Relaxed crystal structures

YCo2Ge (Pnma), relaxed in r2SCAN:
{"group": "Pnma", "cell": {"a": 7.365, "b": 6.396, "c": 5.481}, "sites": [["Y", "4c", 0.031, 0.25, 0.1423], ["Co", "8d", 0.177, 0.0698, 0.5885], ["Ge", "4c", 0.3816, 0.25, 0.8614]]}

Mn2CoB (Pnma), relaxed in r2SCAN:
{"group": "Pnma", "cell": {"a": 5.359, "b": 6.776, "c": 4.592}, "sites": [["Co", "4c", 0.0359, 0.25, 0.1476], ["Mn", "8d", 0.1855, 0.0609, 0.6544], ["B", "4c", 0.3731, 0.25, 0.9673]]}

MnCoGa2 (Pnma), relaxed in r2SCAN:
{"group": "Pnma", "cell": {"a": 6.709, "b": 6.988, "c": 4.895}, "sites": [["Mn", "4c", 0.033, 0.25, 0.1094], ["Ga", "8d", 0.1735, 0.0506, 0.6064], ["Co", "4c", 0.3733, 0.25, 0.8847]]}

CrCoGa2 (P21/c), relaxed in r2SCAN:
{"group": "P2_1/c", "cell": {"a": 5.11, "b": 6.972, "c": 7.69, "beta": 125.85}, "sites": [["Cr", "4e", 0.2153, 0.0405, 0.3122], ["Co", "4e", 0.2661, 0.0914, 0.682], ["Ga", "4e", 0.2353, 0.7365, 0.0728], ["Ga", "4e", 0.3382, 0.1309, 0.0222]]}

MnCoGa2 (P21/c), relaxed in r2SCAN:
{"group": "P2_1/c", "cell": {"a": 5.017, "b": 6.993, "c": 7.656, "beta": 123.99}, "sites": [["Mn", "4e", 0.2024, 0.0579, 0.32], ["Co", "4e", 0.2696, 0.0996, 0.6857], ["Ga", "4e", 0.235, 0.7306, 0.0792], ["Ga", "4e", 0.3243, 0.1152, 0.0232]]}

VCoGa2 (Pnma), relaxed in r2SCAN:
{"group": "Pnma", "cell": {"a": 8.024, "b": 5.713, "c": 4.865}, "sites": [["V", "4c", 0.0666, 0.25, 0.1106], ["Ga", "8d", 0.1629, 0.0253, 0.6435], ["Co", "4c", 0.4028, 0.25, 0.8014]]}

Zr2VCo (Pnma), relaxed in r2SCAN:
{"group": "Pnma", "cell": {"a": 5.618, "b": 8.087, "c": 6.243}, "sites": [["V", "4c", 0.0065, 0.25, 0.1042], ["Zr", "8d", 0.2404, 0.045, 0.6734], ["Co", "4c", 0.4838, 0.25, 1.0386]]}
